Relaxed structures: Fm-3m GeTe(100) on R-3m Sb2Te2Se(0001)

5 cells of GeTe(100) on 6 of Sb2Te2Se(0001), with [011] along [1-210]; the film is strained by +3.8% and −0.1% in the plane and +0.0% along its normal. The learned potential PET-MAD placed the film on the substrate, for up to three pairs of terminations. DFT then relaxed up to 6 Å on each side of the interface, with the rest of the substrate held and the rest of the film rigid, and the same atoms of each slab alone.

The interface (40 Ge, 36 Sb, 18 Se and 76 Te atoms), relaxed in r2SCAN+rVV10:
170
Lattice="4.1991 0 0 0 21.8191 0 0 0 64.8" pbc="T T F"
Te 0.005 -0.001 6.529
Te 2.104 3.635 6.529
Te 0.005 7.272 6.529
Te 2.104 10.908 6.529
Te 0.005 14.545 6.529
Te 2.104 18.181 6.529
Sb 2.103 1.214 8.253
Sb 0.004 4.85 8.253
Sb 2.103 8.486 8.253
Sb 0.004 12.123 8.253
Sb 2.103 15.759 8.253
Sb 0.004 19.396 8.253
Se 0.006 2.427 10.05
Se 2.105 6.063 10.05
Se 0.006 9.7 10.05
Se 2.105 13.336 10.05
Se 0.006 16.973 10.05
Se 2.105 20.609 10.05
Sb 0 0 11.843
Sb 2.1 3.636 11.843
Sb 0 7.273 11.843
Sb 2.1 10.91 11.843
Sb 0 14.546 11.843
Sb 2.1 18.183 11.843
Te 2.1 1.212 13.578
Te 0 4.849 13.578
Te 2.1 8.485 13.578
Te 0 12.122 13.578
Te 2.1 15.758 13.578
Te 0 19.395 13.578
Te 0 2.424 16.687
Te 2.1 6.061 16.687
Te 0 9.697 16.687
Te 2.1 13.334 16.687
Te 0 16.97 16.687
Te 2.1 20.607 16.687
Sb 0 0 18.421
Sb 2.1 3.636 18.421
Sb 0 7.273 18.421
Sb 2.1 10.91 18.421
Sb 0 14.546 18.421
Sb 2.1 18.183 18.421
Se 2.1 1.212 20.202
Se 0 4.849 20.202
Se 2.1 8.485 20.202
Se 0 12.122 20.202
Se 2.1 15.758 20.202
Se 0 19.395 20.202
Sb 0 2.424 21.984
Sb 2.1 6.061 21.984
Sb 0 9.697 21.984
Sb 2.1 13.334 21.984
Sb 0 16.97 21.984
Sb 2.1 20.607 21.984
Te 0 0 23.718
Te 2.1 3.636 23.718
Te 0 7.273 23.718
Te 2.1 10.91 23.718
Te 0 14.546 23.718
Te 2.1 18.183 23.718
Te 2.1 1.212 26.827
Te 0 4.849 26.827
Te 2.1 8.485 26.827
Te 0 12.122 26.827
Te 2.1 15.758 26.827
Te 0 19.395 26.827
Sb 0 2.424 28.561
Sb 2.1 6.061 28.561
Sb 0 9.697 28.561
Sb 2.1 13.334 28.561
Sb 0 16.97 28.561
Sb 2.1 20.607 28.561
Se 2.098 10.916 30.298
Se 0.001 14.558 30.325
Se 2.098 18.202 30.342
Se 0 0.001 30.399
Se 2.099 3.639 30.385
Se 0.001 7.257 30.352
Sb 2.099 8.494 32.138
Sb 4.199 12.108 32.055
Sb 2.098 15.75 32.13
Sb 0 19.38 32.129
Sb 2.098 1.202 32.202
Sb 4.199 4.862 32.151
Te 2.097 13.314 33.788
Te 0 2.446 33.947
Te 2.098 6.131 33.88
Te 0.001 9.731 33.859
Te 0.001 16.933 33.887
Te 2.098 20.573 33.89
Te 2.145 0.392 37.315
Te 2.145 4.661 37.309
Te 2.143 9.061 37.269
Te 2.143 17.83 37.265
Ge 0.045 2.803 37.446
Ge 0.044 7.192 37.391
Ge 0.046 11.586 37.434
Te 2.146 13.455 37.385
Ge 0.043 15.963 37.394
Ge 0.045 20.338 37.404
Ge 2.144 0.601 40.125
Ge 2.145 4.929 40.1
Ge 2.144 9.31 40.081
Ge 2.144 18.064 40.071
Te 0.045 2.526 40.232
Te 0.045 6.866 40.155
Te 0.045 11.252 40.184
Ge 2.145 13.697 40.151
Te 0.045 15.625 40.181
Te 0.045 20.003 40.161
Te 2.144 0.379 43.256
Ge 0.045 2.561 43.256
Te 2.144 4.743 43.256
Ge 0.045 6.925 43.256
Te 2.144 9.107 43.256
Ge 0.045 11.289 43.256
Te 2.144 13.471 43.256
Ge 0.045 15.653 43.256
Te 2.144 17.835 43.256
Ge 0.045 20.017 43.256
Ge 2.144 0.379 46.23
Te 0.045 2.561 46.23
Ge 2.144 4.743 46.23
Te 0.045 6.925 46.23
Ge 2.144 9.107 46.23
Te 0.045 11.289 46.23
Ge 2.144 13.471 46.23
Te 0.045 15.653 46.23
Ge 2.144 17.835 46.23
Te 0.045 20.017 46.23
Te 2.144 0.379 49.203
Ge 0.045 2.561 49.203
Te 2.144 4.743 49.203
Ge 0.045 6.925 49.203
Te 2.144 9.107 49.203
Ge 0.045 11.289 49.203
Te 2.144 13.471 49.203
Ge 0.045 15.653 49.203
Te 2.144 17.835 49.203
Ge 0.045 20.017 49.203
Ge 2.144 0.379 52.177
Te 0.045 2.561 52.177
Ge 2.144 4.743 52.177
Te 0.045 6.925 52.177
Ge 2.144 9.107 52.177
Te 0.045 11.289 52.177
Ge 2.144 13.471 52.177
Te 0.045 15.653 52.177
Ge 2.144 17.835 52.177
Te 0.045 20.017 52.177
Te 2.142 0.221 55.291
Te 2.142 4.585 55.291
Te 2.142 8.948 55.291
Te 2.142 13.312 55.291
Te 2.142 17.676 55.291
Ge 0.041 2.692 55.382
Ge 0.041 7.056 55.382
Ge 0.041 11.419 55.382
Ge 0.041 15.783 55.382
Ge 0.041 20.147 55.382
Ge 2.149 0.565 58.054
Ge 2.149 4.929 58.054
Ge 2.149 9.293 58.054
Ge 2.149 13.657 58.054
Ge 2.149 18.02 58.054
Te 0.051 2.395 58.201
Te 0.051 6.759 58.201
Te 0.051 11.123 58.201
Te 0.051 15.487 58.201
Te 0.051 19.851 58.201

The strained slab of Fm-3m GeTe(100) alone (40 Ge and 40 Te atoms), relaxed in r2SCAN+rVV10:
80
Lattice="4.1991 0 0 0 21.8191 0 0 0 34.56" pbc="T T F"
Te 2.15 0.352 6.829
Te 2.152 4.718 6.831
Te 2.15 9.08 6.83
Te 2.148 13.444 6.83
Te 2.147 17.806 6.83
Ge 0.052 2.857 7.012
Ge 0.051 7.221 7.01
Ge 0.048 11.585 7.011
Ge 0.047 15.947 7.012
Ge 0.05 20.312 7.012
Ge 2.15 0.608 9.631
Ge 2.149 4.971 9.633
Ge 2.148 9.337 9.632
Ge 2.148 13.699 9.632
Ge 2.148 18.064 9.632
Te 0.051 2.55 9.755
Te 0.05 6.913 9.754
Te 0.049 11.279 9.754
Te 0.049 15.641 9.755
Te 0.05 20.005 9.755
Te 2.149 0.481 12.823
Ge 0.05 2.663 12.823
Te 2.149 4.845 12.823
Ge 0.05 7.027 12.823
Te 2.149 9.209 12.823
Ge 0.05 11.39 12.823
Te 2.149 13.572 12.823
Ge 0.05 15.754 12.823
Te 2.149 17.936 12.823
Ge 0.05 20.118 12.823
Ge 2.149 0.481 15.797
Te 0.05 2.663 15.797
Ge 2.149 4.845 15.797
Te 0.05 7.027 15.797
Ge 2.149 9.209 15.797
Te 0.05 11.39 15.797
Ge 2.149 13.572 15.797
Te 0.05 15.754 15.797
Ge 2.149 17.936 15.797
Te 0.05 20.118 15.797
Te 2.149 0.481 18.77
Ge 0.05 2.663 18.77
Te 2.149 4.845 18.77
Ge 0.05 7.027 18.77
Te 2.149 9.209 18.77
Ge 0.05 11.39 18.77
Te 2.149 13.572 18.77
Ge 0.05 15.754 18.77
Te 2.149 17.936 18.77
Ge 0.05 20.118 18.77
Ge 2.149 0.481 21.744
Te 0.05 2.663 21.744
Ge 2.149 4.845 21.744
Te 0.05 7.027 21.744
Ge 2.149 9.209 21.744
Te 0.05 11.39 21.744
Ge 2.149 13.572 21.744
Te 0.05 15.754 21.744
Ge 2.149 17.936 21.744
Te 0.05 20.118 21.744
Te 2.147 0.323 24.857
Ge 0.046 2.793 24.949
Te 2.147 4.686 24.857
Ge 0.046 7.157 24.949
Te 2.147 9.05 24.857
Ge 0.046 11.521 24.949
Te 2.147 13.414 24.857
Ge 0.046 15.885 24.949
Te 2.147 17.778 24.857
Ge 0.046 20.249 24.949
Ge 2.154 0.667 27.621
Ge 2.154 5.031 27.621
Ge 2.154 9.394 27.621
Ge 2.154 13.758 27.621
Ge 2.154 18.122 27.621
Te 0.056 2.497 27.768
Te 0.056 6.861 27.768
Te 0.056 11.225 27.768
Te 0.056 15.588 27.768
Te 0.056 19.952 27.768
